Relaxed structures from a DFT study of Mg on Ga's site at the As core of the 30° Shockley partial in GaAs (F-43m)

They can include metastable forms and reference structures, such as a clean host or a free molecule. Learned potentials proposed many of the starting structures, and made any amorphous part.

The defect in the dipole's cell (As288Ga287Mg, charge -1), relaxed in r2SCAN:
576
Lattice="21.4436 -19.6645 0.9696 20.3312 19.6645 -0.8532 0 0 16.0337" pbc="T T T"
As 12.493 9.41 -0.36
Ga 28.683 10.235 -0.278
As 17.195 6.137 -0.184
As 24.141 6.111 -0.15
Ga 19.516 6.943 -0.15
Ga 26.445 6.923 -0.203
As 19.485 9.395 -0.162
As 26.403 9.363 -0.206
Ga 14.828 10.217 -0.233
Ga 21.802 10.206 -0.156
As 14.853 12.677 -0.205
As 21.908 2.846 -0.072
Ga 17.262 3.687 -0.119
Ga 24.212 3.664 -0.097
As 21.797 12.661 -0.12
Ga 17.185 13.488 -0.131
Ga 24.109 13.473 -0.148
As 24.142 15.93 -0.074
Ga 22.021 0.395 0.045
As 17.253 15.943 -0.046
Ga 19.585 16.776 -0.018
As 12.977 -0.436 0.138
Ga 15.218 0.424 0.051
Ga 26.86 -2.855 0.237
Ga 12.969 -2.896 0.287
As 29.295 -6.933 0.401
Mg 10.72 -6.385 0.443
As 31.643 -3.582 0.395
Ga 31.623 -6.064 0.495
As 10.784 -3.882 0.477
As 8.29 -7.026 0.622
Ga 6.112 -2.907 0.721
Ga 34 -2.805 0.861
As 6.141 -0.426 0.86
Ga 3.906 0.44 0.967
As 41.227 -0.425 1.099
Ga 38.938 0.411 1.16
As 4.22 2.885 1.205
As 34.163 -0.364 1.279
Ga 6.579 3.694 1.269
As 6.635 6.151 1.37
Ga 34.49 3.75 1.504
As 34.527 6.189 1.533
Ga 8.981 6.934 1.557
Ga 11.327 10.258 1.617
As 11.426 2.816 1.682
As 32.191 2.997 1.675
As 13.688 6.135 1.721
Ga 29.91 7.013 1.673
As 29.895 9.447 1.689
As 9.572 -0.601 1.762
Ga 13.741 3.678 1.796
As 27.624 6.137 1.792
Ga 16.016 6.947 1.806
As 15.998 9.403 1.786
As 22.953 9.385 1.846
Ga 18.324 10.213 1.84
Ga 25.263 10.199 1.807
As 18.431 2.856 1.91
As 25.382 2.856 1.911
Ga 20.742 3.669 1.92
Ga 27.68 3.683 1.852
As 20.676 6.121 1.863
Ga 22.988 6.934 1.855
As 18.335 12.669 1.876
As 25.224 12.65 1.857
Ga 20.655 13.486 1.896
As 23.218 -0.42 2.048
As 30.043 -0.405 1.955
Ga 25.518 0.404 2.01
As 20.712 15.942 1.978
Ga 23.031 16.77 1.959
As 16.276 -0.418 2.111
Ga 11.761 0.399 2.071
Ga 18.571 0.405 2.069
As 18.732 -16.79 2.208
Ga 21.043 -15.958 2.175
As 21.108 -13.503 2.25
As 21.043 -3.686 2.19
Ga 16.401 -2.876 2.217
Ga 23.354 -2.87 2.192
Ga 16.497 -12.666 2.311
Ga 23.427 -12.683 2.261
As 16.5 -10.217 2.331
As 23.451 -10.227 2.288
Ga 18.808 -9.405 2.29
Ga 25.774 -9.411 2.332
As 18.792 -6.953 2.271
As 25.769 -6.955 2.306
Ga 21.101 -6.139 2.256
As 14.115 -3.709 2.299
As 28.052 -3.676 2.284
Ga 30.373 -2.817 2.321
Ga 14.149 -6.172 2.373
Ga 28.093 -6.131 2.378
Ga 9.578 -3.003 2.378
Ga 32.171 0.658 2.376
As 30.449 -10.254 2.484
Ga 11.892 -9.422 2.496
As 32.792 -6.931 2.535
As 11.893 -7.011 2.564
Ga 7.191 -6.216 2.618
As 7.264 -3.763 2.667
Ga 7.495 0.425 2.744
Ga 35.134 -6.148 2.758
As 35.191 -3.691 2.843
Ga 37.548 -2.89 2.938
As 2.836 -0.427 2.976
Ga 0.554 0.418 3.036
As 37.792 -0.437 3.146
Ga 35.509 0.367 3.243
As 7.792 2.838 3.262
As 35.618 2.854 3.458
Ga 10.168 3.591 3.608
As 10.162 6.077 3.595
Ga 33.387 6.976 3.569
As 12.492 9.408 3.65
Ga 31.085 3.85 3.69
As 31.052 6.263 3.679
Ga 12.491 6.934 3.7
Ga 28.742 10.232 3.714
As 14.924 2.852 3.844
As 28.842 2.863 3.843
As 17.187 6.124 3.826
Ga 26.466 6.952 3.8
As 19.485 9.392 3.847
As 26.434 9.402 3.799
Ga 14.825 10.222 3.778
As 14.844 12.684 3.807
As 21.917 2.854 3.934
Ga 17.249 3.669 3.894
Ga 24.219 3.672 3.909
As 24.159 6.126 3.856
Ga 19.509 6.937 3.86
Ga 21.802 10.208 3.855
As 21.799 12.665 3.894
Ga 17.176 13.488 3.884
Ga 24.11 13.485 3.871
As 24.185 15.945 3.933
Ga 22.059 0.403 4.043
Ga 28.913 0.384 3.98
As 17.235 15.943 3.975
Ga 19.565 16.773 3.996
As 19.766 -0.418 4.063
As 26.628 -0.42 4.058
Ga 15.051 0.405 4.084
As 22.186 -16.784 4.173
Ga 17.58 -15.964 4.23
Ga 24.514 -15.953 4.185
As 17.581 -3.693 4.216
As 24.532 -3.69 4.22
Ga 19.878 -2.871 4.185
As 12.729 -0.441 4.193
As 17.641 -13.506 4.296
As 24.585 -13.497 4.269
Ga 19.95 -12.684 4.263
Ga 26.916 -12.681 4.333
As 19.968 -10.228 4.29
Ga 22.282 -9.41 4.289
As 15.354 -6.965 4.346
As 22.27 -6.956 4.269
Ga 17.646 -6.146 4.287
Ga 24.588 -6.143 4.294
Ga 12.936 -2.896 4.291
Ga 26.848 -2.863 4.253
As 13.061 -10.265 4.449
As 26.951 -10.22 4.351
Ga 15.351 -9.412 4.352
As 29.299 -6.93 4.408
As 31.66 -3.581 4.4
Ga 29.284 -9.403 4.46
Ga 10.692 -6.157 4.495
Ga 31.629 -6.063 4.5
As 10.633 -3.668 4.491
As 8.384 -6.987 4.6
Ga 6.181 -2.908 4.712
As 6.42 -0.438 4.815
Ga 34.041 -2.844 4.854
Ga 4.096 0.414 4.938
Ga 32.257 0.651 4.86
As 41.156 -0.426 5.129
Ga 38.869 0.413 5.202
As 4.25 2.873 5.203
As 34.381 -0.432 5.274
Ga 6.596 3.681 5.263
As 6.646 6.143 5.367
Ga 34.516 3.743 5.488
As 34.543 6.179 5.548
As 32.23 2.974 5.638
Ga 8.986 6.933 5.559
Ga 11.326 10.259 5.625
As 11.382 2.784 5.712
As 13.674 6.113 5.734
Ga 29.907 7.011 5.71
As 29.892 9.445 5.714
Ga 13.72 3.648 5.814
Ga 27.672 3.688 5.829
As 27.619 6.142 5.799
Ga 16.006 6.935 5.814
As 15.994 9.394 5.792
Ga 18.321 10.207 5.848
Ga 25.272 10.198 5.815
As 30.244 -0.349 5.949
As 18.436 2.855 5.915
As 25.376 2.858 5.92
Ga 20.747 3.67 5.927
As 20.681 6.123 5.869
Ga 22.994 6.936 5.859
As 22.96 9.387 5.853
As 25.256 12.648 5.853
As 18.335 12.663 5.883
Ga 20.654 13.485 5.904
Ga 18.59 0.405 6.04
Ga 25.482 0.405 6.048
As 20.718 15.942 5.977
Ga 23.038 16.779 5.952
As 16.3 -0.425 6.058
As 23.193 -0.421 6.075
As 18.719 -16.789 6.219
Ga 21.034 -15.957 6.187
As 21.043 -3.687 6.205
Ga 16.408 -2.88 6.207
Ga 23.352 -2.871 6.204
As 21.104 -13.502 6.259
Ga 16.508 -12.669 6.318
Ga 23.423 -12.677 6.271
As 16.511 -10.221 6.346
As 23.453 -10.221 6.296
Ga 18.817 -9.407 6.302
Ga 25.778 -9.404 6.343
As 18.804 -6.955 6.291
As 25.78 -6.945 6.313
Ga 14.164 -6.17 6.34
Ga 21.109 -6.14 6.272
As 14.118 -3.715 6.28
As 28.076 -3.656 6.289
Ga 30.402 -2.781 6.319
Ga 11.625 0.378 6.268
Ga 11.884 -9.446 6.439
As 11.867 -7.007 6.45
Ga 28.106 -6.118 6.384
As 30.45 -10.255 6.49
As 32.788 -6.93 6.546
Ga 7.234 -6.219 6.63
Ga 9.531 -3.016 6.616
As 7.228 -3.776 6.714
Ga 35.127 -6.146 6.778
As 35.175 -3.688 6.879
As 2.874 -0.417 6.915
Ga 7.354 0.431 6.945
Ga 37.528 -2.88 6.959
Ga 0.585 0.419 6.992
As 37.711 -0.422 7.202
As 9.517 -0.621 7.255
Ga 35.415 0.436 7.334
As 7.758 2.853 7.289
As 35.606 2.89 7.481
Ga 10.148 3.603 7.631
As 10.153 6.084 7.605
Ga 33.378 6.99 7.566
Ga 31.088 3.731 7.676
As 31.073 6.182 7.679
Ga 12.486 6.934 7.708
As 12.491 9.408 7.657
Ga 28.73 10.227 7.733
As 28.815 2.888 7.841
As 17.194 6.132 7.833
Ga 26.461 6.94 7.813
As 26.429 9.391 7.81
Ga 14.826 10.215 7.784
As 14.85 12.676 7.812
Ga 29.001 0.445 7.913
As 14.945 2.849 7.851
As 21.913 2.852 7.945
Ga 17.258 3.679 7.898
Ga 24.218 3.672 7.92
As 24.153 6.124 7.866
Ga 19.515 6.941 7.867
As 19.487 9.394 7.855
Ga 21.805 10.207 7.861
As 21.804 12.662 7.897
Ga 17.18 13.487 7.887
Ga 24.118 13.475 7.87
As 24.14 15.931 7.943
As 26.701 -0.407 8.034
As 17.252 15.942 7.972
Ga 19.584 16.777 7.999
As 19.723 -0.417 8.081
Ga 15.211 0.408 8.069
Ga 22.024 0.399 8.062
As 22.194 -16.785 8.173
Ga 17.583 -15.963 8.246
Ga 24.523 -15.956 8.183
As 17.562 -3.688 8.227
As 24.544 -3.682 8.226
Ga 19.865 -2.869 8.194
As 12.967 -0.462 8.157
As 17.645 -13.507 8.308
As 24.589 -13.5 8.269
Ga 19.954 -12.685 8.274
Ga 26.922 -12.692 8.335
As 19.977 -10.229 8.299
Ga 22.29 -9.409 8.299
As 15.321 -6.963 8.346
As 22.285 -6.954 8.278
Ga 17.625 -6.143 8.287
Ga 24.6 -6.136 8.302
Ga 12.987 -2.928 8.303
Ga 26.862 -2.854 8.254
As 13.034 -10.228 8.443
As 26.952 -10.228 8.358
Ga 15.342 -9.415 8.357
As 29.295 -6.933 8.418
As 31.643 -3.583 8.412
Ga 29.283 -9.407 8.467
Ga 10.736 -6.313 8.482
Ga 31.622 -6.064 8.512
As 10.756 -3.901 8.492
As 8.392 -7.005 8.617
Ga 6.108 -2.906 8.737
Ga 34 -2.807 8.879
As 6.144 -0.429 8.876
Ga 3.907 0.441 8.984
As 41.227 -0.424 9.116
Ga 38.938 0.41 9.177
As 4.222 2.885 9.222
As 34.163 -0.366 9.297
Ga 6.584 3.686 9.286
As 6.637 6.146 9.386
Ga 34.494 3.738 9.519
As 34.536 6.174 9.545
Ga 8.981 6.932 9.573
Ga 11.326 10.257 9.634
As 11.425 2.807 9.699
As 32.192 2.995 9.693
As 13.687 6.13 9.737
Ga 29.913 7.002 9.692
As 29.895 9.439 9.716
As 9.583 -0.628 9.781
Ga 13.74 3.672 9.813
As 27.625 6.139 9.81
Ga 16.015 6.945 9.822
As 15.997 9.401 9.802
Ga 25.274 10.203 9.826
As 18.432 2.856 9.926
As 25.383 2.858 9.928
Ga 20.744 3.671 9.937
Ga 27.681 3.684 9.868
As 20.679 6.123 9.879
Ga 22.993 6.937 9.871
As 22.962 9.39 9.861
Ga 18.323 10.212 9.855
As 18.332 12.668 9.891
As 25.264 12.654 9.855
Ga 20.652 13.486 9.908
As 30.043 -0.406 9.972
Ga 25.52 0.406 10.026
As 20.711 15.942 9.995
Ga 23.03 16.773 9.977
As 16.275 -0.419 10.13
As 23.22 -0.418 10.064
Ga 11.765 0.39 10.093
Ga 18.572 0.406 10.085
As 18.733 -16.791 10.226
Ga 21.044 -15.959 10.193
As 21.046 -3.685 10.206
Ga 16.407 -2.874 10.233
Ga 23.356 -2.869 10.208
As 21.109 -13.504 10.269
Ga 16.503 -12.673 10.325
Ga 23.428 -12.684 10.279
As 16.511 -10.225 10.346
As 23.453 -10.227 10.307
Ga 18.817 -9.408 10.304
Ga 25.775 -9.411 10.35
As 18.808 -6.956 10.281
As 25.771 -6.955 10.324
Ga 21.112 -6.138 10.269
As 14.117 -3.709 10.324
As 28.053 -3.676 10.302
Ga 30.373 -2.817 10.338
Ga 14.162 -6.165 10.363
Ga 28.095 -6.131 10.396
Ga 9.565 -3.018 10.432
Ga 32.171 0.656 10.395
As 30.448 -10.255 10.501
Ga 11.885 -9.444 10.48
As 11.867 -7.003 10.489
As 32.791 -6.932 10.553
Ga 7.243 -6.206 10.647
As 7.254 -3.758 10.69
Ga 35.132 -6.149 10.775
Ga 7.497 0.41 10.765
As 35.19 -3.691 10.861
Ga 37.547 -2.89 10.955
As 2.835 -0.425 10.992
Ga 0.553 0.419 11.053
As 37.791 -0.437 11.163
Ga 35.509 0.367 11.262
As 7.797 2.828 11.278
As 35.618 2.854 11.479
Ga 10.171 3.588 11.625
As 10.162 6.075 11.61
Ga 33.389 6.973 11.566
Ga 31.085 3.852 11.708
As 31.053 6.264 11.7
Ga 12.491 6.933 11.715
As 12.492 9.408 11.666
Ga 28.744 10.233 11.747
As 17.187 6.125 11.842
Ga 26.467 6.953 11.821
As 26.436 9.403 11.819
Ga 14.825 10.221 11.794
As 14.844 12.684 11.824
As 14.925 2.853 11.861
As 28.842 2.863 11.86
Ga 17.25 3.67 11.911
Ga 24.22 3.673 11.927
As 24.161 6.127 11.873
Ga 19.509 6.937 11.875
As 19.485 9.392 11.861
Ga 21.803 10.208 11.868
As 21.802 12.665 11.898
Ga 17.176 13.488 11.899
Ga 24.113 13.485 11.868
As 24.185 15.945 11.948
Ga 28.913 0.384 11.997
As 21.918 2.854 11.951
As 17.235 15.944 11.992
Ga 19.564 16.774 12.013
As 19.767 -0.417 12.08
As 26.628 -0.42 12.074
Ga 15.052 0.406 12.105
Ga 22.06 0.404 12.059
As 22.186 -16.783 12.191
Ga 17.579 -15.964 12.248
Ga 24.515 -15.953 12.202
As 17.581 -3.691 12.234
As 24.532 -3.69 12.237
Ga 19.878 -2.869 12.201
As 12.73 -0.439 12.216
As 17.641 -13.506 12.316
As 24.585 -13.497 12.286
Ga 19.95 -12.683 12.281
Ga 26.916 -12.682 12.349
As 19.967 -10.227 12.309
Ga 22.282 -9.41 12.306
As 15.364 -6.967 12.334
As 22.269 -6.955 12.288
Ga 17.653 -6.144 12.282
Ga 24.587 -6.143 12.312
Ga 12.939 -2.894 12.323
Ga 26.848 -2.863 12.27
As 13.065 -10.268 12.436
As 26.951 -10.22 12.368
Ga 15.355 -9.415 12.361
As 29.299 -6.93 12.426
As 31.66 -3.58 12.417
Ga 29.284 -9.403 12.477
Ga 10.699 -6.16 12.486
Ga 31.629 -6.063 12.518
As 10.637 -3.67 12.524
As 8.391 -6.986 12.638
Ga 6.181 -2.909 12.75
As 6.417 -0.439 12.836
Ga 34.041 -2.843 12.872
Ga 32.257 0.653 12.879
Ga 4.094 0.414 12.955
As 41.155 -0.425 13.146
Ga 38.868 0.415 13.219
As 4.25 2.873 13.22
As 34.38 -0.431 13.292
Ga 6.597 3.681 13.278
As 6.646 6.143 13.381
Ga 34.512 3.756 13.504
As 34.535 6.194 13.563
Ga 8.986 6.933 13.574
Ga 11.327 10.259 13.642
As 11.384 2.792 13.728
As 32.229 2.977 13.657
Ga 29.906 7.026 13.73
As 29.896 9.46 13.745
Ga 13.722 3.653 13.83
Ga 27.672 3.689 13.846
As 13.676 6.117 13.75
As 27.62 6.142 13.818
Ga 16.008 6.937 13.83
As 15.995 9.396 13.807
Ga 25.264 10.196 13.834
As 18.437 2.857 13.932
As 25.376 2.857 13.937
Ga 20.747 3.669 13.944
As 20.678 6.122 13.885
Ga 22.991 6.933 13.876
As 22.954 9.384 13.868
Ga 18.322 10.208 13.863
As 25.226 12.646 13.854
As 18.338 12.664 13.896
Ga 20.658 13.485 13.914
As 30.243 -0.348 13.966
As 20.719 15.941 13.992
Ga 23.038 16.776 13.97
As 16.302 -0.422 14.076
As 23.192 -0.422 14.092
Ga 18.591 0.406 14.057
Ga 25.482 0.404 14.064
As 18.717 -16.787 14.238
Ga 21.033 -15.955 14.205
As 21.04 -3.687 14.222
Ga 16.402 -2.878 14.225
Ga 23.349 -2.872 14.221
As 21.102 -13.5 14.278
Ga 16.503 -12.663 14.334
Ga 23.421 -12.676 14.288
As 23.451 -10.22 14.314
Ga 18.809 -9.403 14.318
As 18.79 -6.951 14.305
As 25.777 -6.945 14.331
Ga 14.179 -6.175 14.323
Ga 21.098 -6.14 14.286
As 14.119 -3.713 14.307
As 28.076 -3.656 14.306
Ga 30.401 -2.78 14.336
Ga 11.622 0.389 14.29
As 16.503 -10.215 14.365
Ga 11.899 -9.432 14.423
Ga 25.776 -9.404 14.36
As 11.929 -7.021 14.364
Ga 28.105 -6.117 14.401
As 30.45 -10.255 14.507
As 32.789 -6.93 14.563
Ga 7.199 -6.23 14.673
As 7.24 -3.779 14.738
Ga 9.547 -3 14.671
Ga 35.129 -6.145 14.795
As 35.176 -3.687 14.896
As 2.873 -0.419 14.931
Ga 37.528 -2.878 14.976
Ga 0.585 0.419 15.008
Ga 7.347 0.446 14.965
As 37.708 -0.419 15.219
As 9.508 -0.594 15.271
As 7.754 2.865 15.307
Ga 35.413 0.445 15.351
As 35.602 2.9 15.498
Ga 10.147 3.607 15.647
As 10.153 6.088 15.622
Ga 33.371 7.013 15.585
Ga 31.086 3.738 15.693
As 31.071 6.189 15.696
Ga 12.487 6.937 15.725
Ga 29 0.446 15.93
As 14.951 2.862 15.867
As 28.815 2.889 15.858
As 19.721 -0.419 16.098
As 26.7 -0.407 16.051
As 22.194 -16.784 16.189
Ga 24.523 -15.955 16.2
As 17.559 -3.688 16.244
As 24.541 -3.683 16.243
Ga 19.86 -2.871 16.211
Ga 17.58 -15.957 16.264
As 17.638 -13.5 16.326
As 24.588 -13.499 16.285
Ga 19.948 -12.681 16.291
As 19.969 -10.225 16.317
Ga 22.283 -9.408 16.316
As 22.275 -6.953 16.295
Ga 17.607 -6.144 16.307
Ga 24.592 -6.137 16.319
Ga 26.921 -12.691 16.35
As 26.951 -10.227 16.374
Ga 15.327 -9.403 16.376
As 15.303 -6.953 16.366
As 13.018 -10.206 16.462
Ga 29.283 -9.407 16.484
